Relaxed structures from a DFT study of Si on C's site near the interface of SiO2 on 4H-SiC(11-20)

They can include metastable forms and reference structures, such as a clean host or a free molecule. Learned potentials proposed many of the starting structures, and made any amorphous part.

A periodic cell (C159H8O114Si213, charge -1, net moment 1 μB), relaxed in HSE06:
494
Lattice="10.6618 10.0772 0 -10.6618 10.0772 0 0.455 0.5969 26.1351" pbc="T T T"
C 4.502 7.063 0.627
C -4.141 9.479 0.603
C 6.343 9.509 0.609
Si -7.87 10.208 0.636
C -7.855 12.123 0.611
C -2.567 12.168 0.591
C 8.075 12.175 0.564
C -6.107 7.066 0.666
C -0.583 7.196 0.744
Si -4.297 7.593 0.677
Si 6.303 7.604 0.651
Si -2.415 10.273 0.712
Si 8.061 10.274 0.73
C 2.74 12.22 0.744
Si 4.545 15.243 0.745
Si 1.003 2.593 0.8
C 0.912 4.47 0.825
Si 4.57 5.157 0.755
Si -0.744 5.32 0.82
Si 1.222 7.536 0.809
C -9.605 9.504 0.757
Si -4.328 12.773 0.801
Si 6.301 12.792 0.814
C -4.328 14.651 0.84
C 0.913 14.671 0.82
Si -0.76 15.444 0.804
C -0.637 17.308 0.752
C -4.343 4.584 0.853
Si 0.956 12.8 0.858
Si 1.157 17.739 0.901
Si 2.298 10.351 0.976
Si 0.1 0.151 2.233
Si -1.659 2.711 2.16
C -3.363 7.101 2.236
C 7.237 7.106 2.22
Si 3.677 7.713 2.229
Si -1.571 7.778 2.231
C -6.963 9.605 2.193
C 3.585 9.601 2.218
C -1.534 9.667 2.242
C 8.977 9.65 2.239
Si -5.166 10.205 2.158
Si 5.365 10.224 2.152
Si -6.97 12.721 2.201
Si -1.659 12.819 2.184
Si -1.644 17.845 2.24
C 0.097 2.027 2.288
C 3.677 4.531 2.267
C -1.645 4.601 2.299
Si 1.9 5.132 2.31
Si -3.415 5.217 2.334
Si -6.936 7.705 2.256
Si 0.269 10.353 2.323
C -5.208 12.094 2.282
C 5.425 12.11 2.296
Si 3.662 12.767 2.255
C 3.678 14.649 2.292
C -1.655 14.714 2.291
Si -3.427 15.301 2.324
Si 1.905 15.258 2.317
C 1.965 7.012 2.383
C 0.089 12.224 2.386
C 1.982 17.125 2.388
C -4.268 9.61 3.728
C 6.315 9.616 3.721
Si -7.855 10.235 3.745
C 8.115 12.158 3.741
Si 1.002 2.663 3.807
C 1.009 4.545 3.841
C -4.318 4.568 3.837
Si -0.754 5.206 3.823
Si 4.568 5.195 3.794
C -6.037 7.105 3.787
C -0.741 7.106 3.795
C 4.591 7.096 3.764
Si -4.264 7.728 3.77
Si 1.032 7.723 3.839
Si 6.354 7.732 3.761
C -9.638 9.605 3.768
Si 2.79 10.237 3.816
Si -2.487 10.273 3.76
Si 8.094 10.267 3.764
C -7.877 12.124 3.753
C 2.778 12.137 3.805
C -2.539 12.164 3.754
Si -4.318 12.75 3.799
Si 6.333 12.753 3.803
C -4.324 14.643 3.827
Si -0.759 15.297 3.82
Si 4.578 15.286 3.808
C -0.757 17.198 3.789
Si 1.031 17.798 3.833
C 1.031 9.606 3.877
Si 1.005 12.791 3.867
C 1.016 14.668 3.857
Si 0.125 0.164 5.309
C 0.118 2.051 5.339
Si -1.654 2.688 5.301
C -1.646 4.575 5.347
C 3.683 4.567 5.329
Si -3.419 5.205 5.349
Si 1.911 5.197 5.35
C -3.401 7.101 5.321
C 7.243 7.104 5.307
Si -6.955 7.727 5.312
Si -1.632 7.733 5.323
Si 3.696 7.718 5.311
C -6.964 9.613 5.291
C -1.644 9.623 5.323
C 3.694 9.606 5.335
C 9 9.624 5.301
Si -5.184 10.241 5.281
Si 5.456 10.242 5.297
C -5.206 12.132 5.328
C 5.456 12.135 5.341
Si -6.982 12.753 5.298
Si -1.65 12.771 5.312
Si 3.679 12.763 5.327
C -1.649 14.66 5.344
C 3.687 14.656 5.343
Si -3.425 15.284 5.34
Si -1.647 17.811 5.317
C 1.923 7.091 5.359
Si 0.132 10.246 5.367
C 0.121 12.14 5.382
Si 1.917 15.294 5.362
C 1.927 17.186 5.36
C -6.072 7.101 6.849
C 4.586 7.095 6.844
Si -4.298 7.726 6.846
Si 6.358 7.725 6.842
C -9.643 9.617 6.85
C -4.31 9.614 6.836
C 6.353 9.614 6.838
Si -7.863 10.243 6.832
Si -2.536 10.249 6.848
Si 8.125 10.248 6.844
C -7.872 12.136 6.838
C 8.122 12.141 6.848
Si 1.013 2.682 6.868
C -4.308 4.575 6.88
C 1.021 4.57 6.882
Si -0.751 5.207 6.869
Si 4.578 5.201 6.858
C -0.743 7.103 6.861
Si 1.032 7.725 6.879
C 1.023 9.613 6.895
Si 2.797 10.243 6.864
C -2.543 12.143 6.851
C 2.792 12.139 6.864
Si -4.317 12.761 6.859
Si 1.016 12.767 6.894
Si 6.347 12.763 6.867
C -4.311 14.65 6.872
C 1.023 14.657 6.891
Si -0.752 15.289 6.866
Si 4.582 15.284 6.867
C -0.748 17.185 6.853
Si 1.029 17.807 6.873
C 0.124 2.064 8.411
Si -1.65 2.689 8.388
C -1.639 4.576 8.399
C 3.69 4.57 8.393
Si -3.413 5.208 8.401
Si 1.917 5.204 8.408
C -3.407 7.102 8.383
C 1.925 7.098 8.407
C 7.253 7.102 8.377
Si -6.964 7.725 8.376
Si -1.633 7.729 8.389
Si 3.698 7.721 8.377
C -6.978 9.613 8.374
C -1.647 9.617 8.388
C 3.689 9.61 8.393
C 9.016 9.618 8.38
Si -5.203 10.244 8.373
Si 0.129 10.248 8.413
Si 5.462 10.244 8.38
C -5.208 12.138 8.395
C 0.123 12.143 8.428
C 5.458 12.139 8.403
Si -6.984 12.76 8.374
Si -1.651 12.767 8.387
Si 3.682 12.763 8.39
C -1.641 14.655 8.395
C 3.692 14.652 8.402
Si -3.415 15.284 8.394
Si 1.918 15.287 8.413
C 1.923 17.182 8.403
Si -1.635 17.806 8.385
Si 0.129 20.326 8.388
C -4.299 4.575 9.937
C 1.03 4.575 9.947
Si -0.742 5.208 9.923
Si 4.586 5.202 9.923
C -6.066 7.098 9.9
C -0.734 7.102 9.921
C 4.597 7.095 9.899
Si -4.292 7.727 9.911
Si 1.037 7.728 9.935
Si 6.37 7.726 9.909
C -9.648 9.622 9.928
C -4.316 9.617 9.914
C 1.016 9.619 9.945
C 6.35 9.615 9.916
Si -7.871 10.242 9.911
Si -2.54 10.246 9.916
Si 2.793 10.241 9.924
Si 8.125 10.247 9.914
C -7.878 12.133 9.901
C -2.547 12.141 9.918
C 2.787 12.134 9.913
C 8.12 12.141 9.925
Si -4.321 12.763 9.932
Si 6.345 12.764 9.939
C -4.301 14.651 9.931
C 1.032 14.655 9.95
Si -0.742 15.287 9.918
Si 4.588 15.282 9.929
C -0.735 17.182 9.917
Si 1.035 17.808 9.93
Si 1.012 2.688 9.951
Si 1.014 12.767 9.959
C -3.376 7.104 11.437
C 7.286 7.103 11.434
Si -6.954 7.713 11.424
Si 3.709 7.712 11.424
C -6.983 9.603 11.447
C -1.653 9.62 11.448
C 9.01 9.622 11.448
Si -5.22 10.251 11.445
Si 5.444 10.251 11.448
Si -6.996 12.756 11.427
Si -1.66 12.768 11.444
Si 3.67 12.757 11.436
C -1.624 14.656 11.447
C 0.111 2.081 11.512
Si -1.659 2.691 11.459
C -1.625 4.578 11.454
C 3.698 4.561 11.456
Si -3.401 5.207 11.461
Si 1.933 5.209 11.476
C 1.935 7.102 11.462
Si -1.606 7.734 11.454
C 3.682 9.601 11.456
Si 0.122 10.257 11.476
C -5.223 12.142 11.472
C 5.445 12.143 11.478
C 0.11 12.157 11.511
C 3.7 14.64 11.462
Si -3.401 15.284 11.455
Si 1.935 15.289 11.478
C 1.935 17.182 11.458
Si -1.607 17.813 11.452
Si 0.122 20.336 11.467
C -6.007 7.036 12.893
C 4.655 7.035 12.891
Si -4.274 7.74 12.943
Si 6.388 7.739 12.94
C -7.929 12.112 12.906
C 2.734 12.111 12.91
C -4.28 4.57 13.012
C 1.086 4.623 13.048
Si -0.706 5.232 12.963
Si 4.601 5.158 12.994
C -0.701 7.113 12.996
Si 1.08 7.743 13.011
C -4.355 9.629 12.975
C 1.003 9.617 13.004
C 6.308 9.629 12.975
Si -7.894 10.234 12.977
Si -2.577 10.225 12.974
Si 2.767 10.232 12.984
Si 8.085 10.225 12.977
C -2.585 12.121 12.957
C 8.084 12.123 12.987
Si -4.334 12.763 13.019
Si 6.331 12.764 13.028
C -4.281 14.646 13.005
C 1.086 14.701 13.047
Si 4.601 15.236 13.001
Si -0.704 15.312 12.955
C -0.7 17.192 12.993
Si 1.079 17.823 13.005
C 1.002 19.699 12.999
Si 1.017 2.726 13.06
Si 1.018 12.802 13.052
Si -1.686 2.735 14.43
Si -6.797 7.686 14.389
Si 3.863 7.686 14.387
Si -7.089 12.673 14.422
Si 3.57 12.675 14.428
Si -1.688 12.812 14.382
C -1.621 4.613 14.467
Si -3.37 5.304 14.483
C -3.395 7.162 14.487
C 2.082 7.212 14.536
C 7.266 7.162 14.483
Si -1.636 7.701 14.516
C -6.942 9.528 14.47
C 3.718 9.528 14.474
C -1.673 9.557 14.456
C 8.989 9.554 14.456
Si 0.036 10.215 14.496
Si 10.694 10.224 14.492
C -5.302 12.119 14.548
C -1.62 14.689 14.451
Si -3.369 15.38 14.475
C 2.081 17.289 14.528
Si -1.635 17.773 14.517
C 0.057 2.042 14.586
C 3.731 4.499 14.574
Si 1.999 5.33 14.594
Si -5.212 10.223 14.561
Si 5.447 10.225 14.558
C 0.052 12.112 14.558
C 5.357 12.12 14.55
C 3.729 14.577 14.581
Si 1.994 15.407 14.597
H -2.164 9.935 15.36
H 8.499 9.932 15.36
H -7.78 12.167 15.623
H 2.881 12.168 15.63
O -5.895 7.276 15.724
O 4.767 7.274 15.719
O -4.22 5.008 15.843
O 0.966 5.06 15.819
O -0.955 6.922 15.838
O -7.602 9.496 15.773
O -4.457 9.471 15.813
O 0.568 9.47 15.848
O 3.069 9.494 15.783
O 6.204 9.476 15.81
O -5.182 12.766 15.842
O 5.485 12.766 15.845
O -4.215 15.083 15.836
O 0.96 15.135 15.822
O -0.968 16.981 15.839
O 0.562 19.558 15.841
Si -0.641 5.314 15.901
Si 6.3 7.832 15.949
O -2.25 12.415 15.875
O 8.448 12.423 15.948
O 0.304 12.511 15.943
Si -0.649 15.371 15.901
Si 1.787 18.508 15.94
O 0.326 2.432 15.977
Si -4.358 7.827 15.957
Si 1.799 8.425 15.964
Si -5.656 14.355 15.962
Si 5.002 14.352 15.972
Si -0.987 2.809 16.93
Si -1.03 12.848 16.874
O -1.057 4.427 17.203
O -1.081 14.46 17.186
O 1.653 17.75 17.342
O 4.385 4.602 17.395
O -3.696 7.494 17.402
O 6.947 7.514 17.398
O 1.711 7.666 17.373
O 4.383 14.671 17.404
O -1.121 11.992 18.196
O -1.013 2.075 18.332
Si -3.498 8.108 18.903
Si 7.172 8.093 18.904
Si 1.673 18.012 18.93
Si 1.69 7.871 18.976
O -2.098 8.919 18.992
O 8.547 8.954 18.967
Si -6.147 14.408 18.969
Si 4.549 14.444 18.985
O -4.822 8.998 19.126
O -7.45 8.287 19.227
O 5.829 8.913 19.247
O 3.205 8.247 19.349
O 0.55 8.954 19.326
O -6.866 13.037 19.32
O 0.536 19.095 19.309
O 3.945 13.028 19.373
O -4.602 14.355 19.398
O 6.101 14.441 19.401
O -6.694 10.603 19.672
O 3.792 15.637 19.743
O 3.724 5.476 19.754
O 1.36 6.526 19.826
Si -1.37 12.201 19.775
O 1.379 16.696 19.809
Si -1.386 2.148 19.901
Si -6.236 9.101 19.878
O 3.993 10.569 19.853
Si 4.421 9.054 20.018
Si -0.874 9.269 20.014
O -3.286 17.05 20.034
Si -0.9 19.345 20.008
O -3.441 7.049 20.109
O -2.918 12.495 20.084
O 7.732 12.568 20.139
O 1.719 12.041 20.169
O 1.677 1.859 20.303
Si -7.374 11.882 20.29
Si 3.309 11.917 20.333
O -0.461 13.411 20.299
O -0.972 10.808 20.448
O 9.616 10.786 20.493
Si -3.782 13.721 20.644
O -0.493 3.224 20.698
Si 2.443 5.701 20.709
Si 6.841 13.788 20.683
Si 2.493 15.895 20.672
Si 0.947 13.179 21.061
O 1.83 14.521 21.08
O 1.785 4.341 21.248
Si 0.977 2.945 21.283
O -2.846 14.859 21.285
O -2.934 4.867 21.356
O -0.974 8.472 21.403
O -6.076 8.678 21.423
O -0.993 18.535 21.394
Si -3.409 16.35 21.481
Si -3.502 6.355 21.567
O 4.593 8.559 21.55
O -4.794 13.256 21.788
O 5.808 13.33 21.809
O 5.688 6.205 21.879
O -6.986 11.968 21.85
O 3.62 12.06 21.908
O 3.017 6.504 21.989
O 3.01 16.719 21.973
O -5.023 6.382 22.125
Si 4.464 7.148 22.337
Si -6.268 7.383 22.375
O 0.755 12.703 22.521
O -2.587 7.02 22.707
Si -5.669 12.285 22.707
Si 4.957 12.336 22.744
O -2.592 17.066 22.676
O 0.982 2.337 22.787
Si -1.702 8.355 22.832
Si -1.736 18.432 22.821
O -4.841 10.95 23.026
O 5.83 11.006 22.979
O 7.899 9.548 23.168
O -2.682 9.578 23.188
O 4.601 7.255 23.937
O -6.28 7.873 23.911
Si -3.533 10.715 23.943
Si 7.09 10.715 23.944
O -0.578 8.181 23.972
O -2.687 12.072 24.017
O 7.999 12.061 24.005
O -0.592 18.366 23.972
O -0.665 3.715 24.091
O 1.575 11.204 24.067
O -6.113 12.984 24.078
Si 0.831 3.119 24.191
Si 0.913 12.765 24.169
O 4.603 12.959 24.176
O -0.573 13.566 24.21
O 2.209 3.99 24.369
O 2.19 13.844 24.408
O -3.085 4.534 24.48
O -3.027 14.587 24.48
O 3.396 9.364 24.584
Si -2.062 3.261 24.797
Si -1.999 13.301 24.824
Si 2.013 10.095 25.126
Si 3.619 3.632 25.16
Si 3.9 7.951 25.207
Si 3.582 13.659 25.215
Si -0.149 8.926 25.345
Si -6.706 8.334 25.391
O -4.163 10.378 25.41
O 6.349 10.413 25.393
Si -0.398 19.051 25.42
Si -2.898 5.76 25.548
O -3.216 7.374 25.484
O 7.438 7.376 25.485
O -6.803 9.972 25.492
Si -2.882 15.83 25.53
O 4.306 5.035 25.6
O 9.1 10.095 25.552
O -1.164 10.189 25.582
O 4.252 15.12 25.603
O 0.933 20.023 25.552
O 0.75 2.428 25.656
O -1.29 5.614 25.725
O 2.459 7.319 25.715
O -1.272 15.717 25.692
O 2.466 17.819 25.724
H -4.648 12.925 25.776
H 6.003 12.937 25.785
O 0.667 12.507 25.883
H 1.89 5.444 26.084
H 1.886 15.613 26.058

A periodic cell (C159H8O114Si213, charge -2), relaxed in HSE06:
494
Lattice="10.6618 10.0772 0 -10.6618 10.0772 0 0.455 0.5969 26.1351" pbc="T T T"
Si 0.862 9.622 0.355
C -4.202 9.474 0.589
C 6.421 9.509 0.62
Si -7.86 10.209 0.645
Si 2.938 10.274 0.554
C -7.836 12.123 0.619
C -2.598 12.198 0.587
C 2.899 12.183 0.632
C 8.107 12.164 0.569
C 4.556 7.048 0.681
C -6.101 7.065 0.673
Si -4.285 7.578 0.681
Si 6.335 7.608 0.677
Si -2.517 10.295 0.697
Si 8.12 10.268 0.739
Si 4.553 15.25 0.738
Si 1.019 2.59 0.791
C 0.922 4.451 0.814
Si 4.571 5.177 0.773
Si 1.058 7.485 0.766
C -9.583 9.492 0.771
Si 1.036 12.72 0.79
Si -4.342 12.795 0.832
Si 6.331 12.775 0.808
C 0.951 14.614 0.813
Si -0.733 15.406 0.803
C -0.609 17.28 0.751
C -4.353 4.562 0.854
Si -0.771 5.261 0.885
C -0.64 7.006 0.894
C -4.331 14.665 0.864
Si 1.179 17.726 0.907
Si 0.123 0.141 2.244
Si -1.657 2.68 2.186
C 7.267 7.1 2.239
Si -1.601 7.708 2.21
Si 3.688 7.697 2.237
C -6.976 9.595 2.208
C 3.678 9.603 2.19
Si -5.192 10.196 2.167
Si 5.45 10.207 2.179
Si -6.971 12.722 2.214
Si 3.714 12.744 2.218
Si -1.65 12.808 2.158
Si -1.616 17.828 2.244
C 0.112 2.015 2.285
C -1.676 4.529 2.348
C 3.677 4.524 2.276
Si 1.895 5.141 2.294
Si -3.425 5.186 2.341
C 1.973 7.007 2.328
C -3.404 7.067 2.258
Si -6.932 7.693 2.262
C -1.709 9.628 2.256
C 9.013 9.633 2.255
Si 0.034 10.293 2.31
C -5.214 12.087 2.301
C 5.47 12.092 2.303
C 0.109 12.177 2.322
C 3.687 14.626 2.279
C -1.64 14.699 2.293
Si 1.917 15.231 2.313
Si -3.414 15.295 2.336
C 1.99 17.1 2.394
C 6.354 9.592 3.743
Si 2.781 10.234 3.731
C -2.538 12.148 3.743
Si 1.003 2.661 3.805
C 1.003 4.538 3.833
Si -0.768 5.2 3.824
Si 4.569 5.186 3.795
C -6.052 7.083 3.8
C -0.769 7.097 3.831
C 4.602 7.085 3.775
Si -4.282 7.706 3.779
Si 1.012 7.694 3.779
Si 6.368 7.713 3.772
C -9.631 9.588 3.781
C -4.326 9.592 3.753
C 1.011 9.595 3.782
Si -7.858 10.225 3.757
Si -2.562 10.245 3.769
Si 8.121 10.241 3.781
C -7.878 12.114 3.763
C 2.789 12.129 3.761
C 8.125 12.12 3.765
Si -4.316 12.741 3.805
Si 6.352 12.735 3.813
Si 1.008 12.76 3.823
C -4.319 14.635 3.837
C 1.019 14.64 3.848
Si -0.749 15.279 3.82
Si 4.577 15.264 3.806
C -0.743 17.178 3.798
Si 1.039 17.78 3.838
C -4.324 4.546 3.851
C 0.123 2.038 5.342
Si -1.649 2.674 5.309
C 3.68 4.557 5.331
Si 1.904 5.191 5.335
C -3.412 7.086 5.334
C 1.913 7.086 5.332
C 7.253 7.087 5.318
Si -6.962 7.709 5.319
Si -1.64 7.718 5.333
Si 3.687 7.708 5.297
C -6.98 9.597 5.309
C -1.657 9.611 5.315
C 3.678 9.599 5.287
C 9.015 9.601 5.318
Si -10.53 10.227 5.316
Si -5.208 10.227 5.295
Si 0.127 10.226 5.316
Si 5.453 10.225 5.288
C -5.208 12.12 5.337
C 5.455 12.116 5.34
Si -6.984 12.746 5.301
Si 3.679 12.743 5.303
Si -1.649 12.751 5.297
C -1.645 14.642 5.344
C 3.684 14.635 5.34
Si -3.421 15.269 5.345
Si -1.638 17.792 5.323
C -1.648 4.558 5.361
Si -3.419 5.191 5.353
C 0.124 12.121 5.351
Si 1.915 15.271 5.356
C 1.924 17.164 5.367
C 4.581 7.087 6.839
Si 6.356 7.711 6.841
C -4.315 9.601 6.843
C 6.347 9.598 6.836
Si -7.869 10.231 6.841
Si -2.539 10.236 6.842
Si 2.792 10.228 6.829
Si 8.123 10.233 6.845
C -7.873 12.124 6.845
C -2.542 12.13 6.846
C 2.79 12.123 6.845
Si 1.014 2.674 6.866
C -4.311 4.559 6.885
C 1.02 4.561 6.879
Si -0.754 5.196 6.871
Si 4.574 5.192 6.853
C -6.077 7.085 6.856
C -0.749 7.091 6.876
Si -4.303 7.712 6.851
Si 1.026 7.71 6.856
C -9.644 9.601 6.861
C 1.017 9.599 6.859
C 8.121 12.124 6.854
Si -4.318 12.749 6.861
Si 1.014 12.748 6.871
Si 6.345 12.747 6.864
C -4.313 14.638 6.876
C 1.022 14.638 6.887
Si -0.751 15.271 6.865
Si 4.579 15.268 6.864
C -0.746 17.166 6.862
Si 1.029 17.79 6.877
C 0.122 2.052 8.412
Si -1.652 2.676 8.389
C -1.642 4.563 8.404
C 3.688 4.56 8.393
Si -3.415 5.195 8.401
Si 1.915 5.194 8.4
C -3.41 7.09 8.391
C 1.921 7.089 8.395
C 7.251 7.089 8.38
Si -6.966 7.711 8.38
Si -1.636 7.716 8.393
Si 3.694 7.71 8.366
C -6.979 9.599 8.382
C -1.65 9.605 8.384
C 3.683 9.599 8.373
C 9.012 9.603 8.385
Si -5.204 10.232 8.377
Si 0.126 10.234 8.387
Si 5.457 10.231 8.372
C -5.209 12.126 8.4
C 0.122 12.128 8.413
C 5.455 12.124 8.402
Si -6.984 12.749 8.375
Si 3.679 12.747 8.376
Si -1.652 12.753 8.379
C -1.641 14.642 8.395
C 3.689 14.637 8.4
Si -3.416 15.272 8.394
Si 1.917 15.271 8.409
C 1.922 17.167 8.409
Si -1.637 17.792 8.386
Si 0.126 20.313 8.39
Si 1.011 2.678 9.947
C -4.301 4.563 9.94
C 1.029 4.565 9.944
Si -0.745 5.197 9.922
Si 4.585 5.192 9.919
C -6.068 7.085 9.905
C -0.737 7.091 9.926
C 4.594 7.085 9.893
Si -4.294 7.715 9.915
Si 1.034 7.716 9.923
Si 6.367 7.715 9.906
C -9.649 9.609 9.932
C -4.317 9.605 9.919
C 1.013 9.608 9.928
C 6.346 9.604 9.913
Si -7.872 10.23 9.913
Si -2.541 10.235 9.911
Si 2.789 10.229 9.906
Si 8.121 10.235 9.914
C -7.879 12.122 9.904
C -2.547 12.13 9.914
C 2.785 12.122 9.904
C 8.117 12.129 9.928
Si -4.321 12.752 9.933
Si 1.012 12.754 9.945
Si 6.342 12.751 9.935
C -4.302 14.641 9.933
C 1.03 14.642 9.948
Si -0.743 15.275 9.916
Si 4.586 15.268 9.927
C -0.736 17.169 9.92
Si 1.034 17.795 9.933
C -3.378 7.093 11.444
C 7.285 7.093 11.434
Si -6.954 7.702 11.428
Si 3.707 7.702 11.416
C -6.983 9.592 11.45
C -1.654 9.61 11.446
C 3.678 9.592 11.445
C 9.008 9.612 11.449
Si -5.22 10.241 11.448
Si 5.441 10.24 11.441
Si -6.996 12.747 11.427
Si 3.668 12.746 11.427
Si -1.661 12.758 11.438
C -1.625 14.646 11.446
C 0.11 2.069 11.509
Si -1.66 2.68 11.458
C -1.626 4.567 11.456
C 3.697 4.551 11.454
Si -3.403 5.196 11.461
Si 1.932 5.199 11.469
C 1.933 7.092 11.453
Si -1.608 7.724 11.455
Si 0.12 10.246 11.461
C -5.223 12.132 11.476
C 0.108 12.146 11.502
C 5.443 12.131 11.476
C 3.699 14.628 11.461
Si -3.402 15.274 11.453
Si 1.934 15.277 11.475
C 1.934 17.171 11.464
Si -1.607 17.803 11.451
Si 0.121 20.325 11.466
C -6.008 7.025 12.9
C 4.654 7.026 12.885
Si 6.387 7.73 12.938
C -7.927 12.103 12.908
C 2.732 12.101 12.903
C -4.281 4.56 13.014
C 1.085 4.613 13.043
Si -0.707 5.222 12.961
Si 4.6 5.15 12.99
C -0.702 7.104 12.997
Si -4.274 7.73 12.951
Si 1.078 7.734 13
C -4.355 9.621 12.981
C 1.001 9.608 12.992
C 6.306 9.619 12.971
Si -7.892 10.224 12.978
Si -2.577 10.216 12.97
Si 2.764 10.222 12.973
Si 8.083 10.216 12.976
C -2.587 12.112 12.953
C 8.083 12.113 12.989
Si -4.336 12.755 13.024
Si 1.016 12.792 13.043
Si 6.329 12.753 13.025
C -4.282 14.638 13.005
C 1.087 14.692 13.047
Si 4.6 15.225 13
Si -0.704 15.304 12.952
C -0.7 17.184 12.994
Si 1.081 17.813 13.011
C 1.004 19.688 12.999
Si 1.018 2.716 13.052
Si -1.683 2.725 14.429
Si -6.794 7.677 14.398
Si 3.862 7.677 14.378
Si -7.089 12.668 14.425
Si 3.568 12.663 14.422
Si -1.689 12.806 14.373
C -1.62 14.683 14.447
C -1.619 4.604 14.467
Si -3.368 5.295 14.483
C -3.395 7.154 14.497
C 2.081 7.202 14.522
C 7.265 7.155 14.484
Si -1.636 7.693 14.516
C -6.939 9.521 14.471
C -1.674 9.549 14.452
C 3.715 9.518 14.465
C 8.988 9.547 14.455
Si 0.034 10.207 14.485
Si 10.695 10.214 14.488
C 0.05 12.104 14.549
C 5.355 12.108 14.545
Si -3.37 15.373 14.473
C 2.083 17.281 14.542
Si -1.637 17.767 14.515
C 0.061 2.034 14.575
C 3.73 4.494 14.572
Si 1.998 5.322 14.585
Si -5.209 10.216 14.568
Si 5.443 10.214 14.551
C -5.302 12.115 14.559
C 3.729 14.564 14.582
Si 1.995 15.397 14.599
H -2.161 9.928 15.357
H 8.5 9.925 15.359
H -7.784 12.165 15.625
H 2.879 12.154 15.624
O -5.892 7.269 15.735
O 4.764 7.266 15.712
O -4.215 4.993 15.843
O 0.968 5.056 15.812
O -0.956 6.914 15.839
O -7.601 9.497 15.771
O -4.455 9.462 15.822
O 0.568 9.463 15.835
O 3.065 9.479 15.774
O 6.199 9.468 15.804
O 5.489 12.75 15.84
O -4.215 15.075 15.834
O 0.96 15.13 15.824
O -0.967 16.979 15.838
O 0.562 19.55 15.838
Si -0.638 5.307 15.9
Si 6.295 7.825 15.95
Si 1.793 8.41 15.948
O -2.254 12.412 15.867
O 0.3 12.51 15.933
O -5.197 12.768 15.856
Si -0.649 15.37 15.896
O 0.344 2.428 15.96
Si -4.354 7.818 15.976
O 8.465 12.41 15.953
Si 5.009 14.336 15.969
Si -5.663 14.362 15.967
Si 1.793 18.506 15.953
Si -0.961 2.798 16.923
Si -1.035 12.852 16.862
O -1.046 4.415 17.201
O -1.087 14.462 17.179
O 1.686 7.635 17.348
O 4.383 4.655 17.393
O -3.698 7.487 17.428
O 6.931 7.512 17.407
O 4.4 14.653 17.403
O 1.676 17.799 17.39
O -1.122 12.011 18.191
O -0.95 2.057 18.32
Si 1.7 7.925 18.94
Si -3.452 8.145 18.911
Si 7.131 8.157 18.895
O -2.069 8.994 18.894
Si 1.729 18.33 18.919
Si 4.506 4.401 18.973
O -7.463 8.886 19.023
O 8.528 8.973 18.961
Si 4.601 14.601 18.994
O -4.779 9.023 19.139
O 5.82 9.059 19.135
O 3.218 8.348 19.228
O 0.573 9.033 19.249
O 0.479 19.307 19.199
O -6.9 13.113 19.303
O -4.614 14.404 19.404
O 6.153 14.626 19.409
O 3.987 13.239 19.533
O 3.884 15.907 19.611
O 3.968 10.707 19.702
O 3.755 5.557 19.786
Si -1.376 12.251 19.766
Si -1.357 2.211 19.877
O 1.4 6.62 19.859
Si 4.407 9.19 19.897
Si -6.167 9.25 19.9
Si -0.856 9.339 19.934
Si 9.736 9.351 19.985
O -6.289 10.825 20.05
O 7.78 12.732 20.039
O 1.616 17.184 20.026
O 7.225 7.092 20.088
O -2.911 12.581 20.076
O -3.315 7.162 20.177
O 1.754 12.136 20.214
O 1.767 1.861 20.337
Si 3.349 12.019 20.35
O -0.483 13.466 20.284
O -0.966 10.861 20.428
Si -7.28 12.01 20.393
O 9.51 10.846 20.517
O 1.772 14.727 20.526
O -0.411 3.256 20.645
Si 2.607 16.059 20.606
Si -3.781 13.796 20.653
Si 6.909 13.927 20.661
Si 2.476 5.788 20.752
Si 0.989 13.391 20.933
Si 1.041 2.982 21.279
O 1.816 4.407 21.25
O -6.2 8.536 21.335
O -0.98 8.519 21.293
O -2.907 14.98 21.289
O -2.828 4.952 21.374
O 4.564 8.711 21.429
O -0.92 18.584 21.355
Si -3.462 16.466 21.543
Si -3.31 6.463 21.644
O -4.745 13.299 21.816
O 5.875 13.4 21.755
O 3.726 12.015 21.916
O 3.036 6.63 22.017
O -7.032 12.275 21.962
O 5.675 6.409 22.087
O 3.193 16.461 22.065
O -4.819 6.498 22.233
Si -6.189 7.328 22.408
Si 4.425 7.399 22.373
O 1.021 13.298 22.472
Si 5.067 12.394 22.717
O -2.523 17.135 22.666
O 0.986 2.364 22.773
O -2.331 7.086 22.772
Si -1.586 8.529 22.789
Si -5.641 12.372 22.761
Si -1.649 18.483 22.796
O -4.916 10.961 23.016
O 5.963 11.092 22.996
O -2.738 9.63 23.087
O 8.008 9.613 23.144
O 0.511 11.282 23.688
O -0.346 8.768 23.792
O -6.273 7.907 23.905
O 4.472 7.854 23.908
Si -3.582 10.728 23.929
Si 7.236 10.786 23.948
O 8.157 12.117 23.979
O -2.846 12.159 23.969
O -0.515 18.382 23.953
O -0.593 3.794 24.084
Si 0.77 12.915 24.055
O 4.686 13.08 24.107
O -0.709 13.659 24.105
Si 0.874 3.143 24.182
O -5.999 13.046 24.163
O 2.268 3.983 24.351
O 2.217 13.79 24.432
O -3.081 4.539 24.465
O -3.098 14.651 24.481
Si -0.011 10.116 24.669
Si -1.98 3.333 24.813
Si -2.1 13.34 24.796
Si 3.654 3.666 25.189
Si 3.645 13.72 25.16
Si -6.693 8.334 25.398
Si 3.978 8.28 25.384
O -4.223 10.351 25.388
O -1.448 10.411 25.404
O 6.533 10.503 25.403
Si -0.351 19.038 25.419
O -3.216 7.352 25.489
O 7.458 7.394 25.498
O 4.025 9.919 25.473
O -6.808 9.969 25.501
O 0.781 2.424 25.634
O 4.297 5.098 25.603
Si -2.895 5.746 25.562
O 2.502 7.618 25.615
O 9.161 10.089 25.561
O 4.253 15.198 25.561
Si -2.888 15.851 25.558
O 0.976 20.008 25.559
O -1.277 15.701 25.708
O 2.481 17.805 25.727
O -1.318 5.463 25.789
O 0.659 12.58 25.765
H -4.658 12.942 25.812
H 6.023 12.913 25.789
H 1.855 5.467 26.06
H 1.924 15.594 26.065
